Relaxed surfaces of GeTi2GaAl4 (Cmmm)

Miller indices refer to the conventional cell with roughly a = 5.3 Å, b = 8.7 Å, c = 5.3 Å. A slab's termination, or an adsorbate's site, needn't be the most stable one. Unless it was free, the lattice is the bulk crystal's, which may come from another functional.

A (110) slab (12 Al, 3 Ga, 3 Ge and 6 Ti atoms), relaxed in PBEsol with the first 8 atoms held:
24
Lattice="5.0946 0 0 0 5.3263 0 0 0 26.0482" pbc="T T F"
Ti 4.172 0 11.889
Al 1.625 1.336 11.889
Ga 4.172 2.663 11.889
Al 1.625 3.991 11.889
Ge 0.469 0 14.159
Al 3.016 1.336 14.159
Ti 0.469 2.663 14.159
Al 3.016 3.991 14.159
Ga 1.351 2.663 7.179
Al 3.947 1.297 7.293
Al 3.947 4.03 7.293
Ti 1.466 0 7.494
Ge 2.875 0 9.611
Al 0.264 1.338 9.594
Ti 2.797 2.663 9.581
Al 0.264 3.989 9.594
Ti 1.824 0 16.42
Ga 1.806 2.663 16.45
Al 4.359 1.325 16.467
Al 4.359 4.001 16.467
Al 0.723 1.358 18.717
Ti 3.203 2.663 18.655
Al 0.723 3.968 18.717
Ge 3.132 0 18.991

A (010) slab (12 Al, 3 Ga, 3 Ge and 6 Ti atoms), relaxed in PBEsol with the first 8 atoms held:
24
Lattice="5.3238 0 0 0 5.3263 0 0 0 25.5596" pbc="T T F"
Al 1.331 1.336 11.694
Al 3.993 1.336 11.694
Al 1.331 3.991 11.694
Al 3.993 3.991 11.694
Ge 0 0 13.866
Ti 2.662 0 13.866
Ti 0 2.663 13.866
Ga 2.662 2.663 13.866
Al 1.328 1.335 7.393
Al 3.996 1.335 7.393
Al 1.328 3.992 7.393
Al 3.996 3.992 7.393
Ti 0 0 9.511
Ge 2.662 0 9.501
Ga 0 2.663 9.531
Ti 2.662 2.663 9.505
Al 1.34 1.326 16.072
Al 3.984 1.326 16.072
Al 1.34 4 16.072
Al 3.984 4 16.072
Ti 0 0 18.169
Ti 2.662 2.663 18.177
Ga 0 2.663 18.266
Ge 2.662 0 18.522
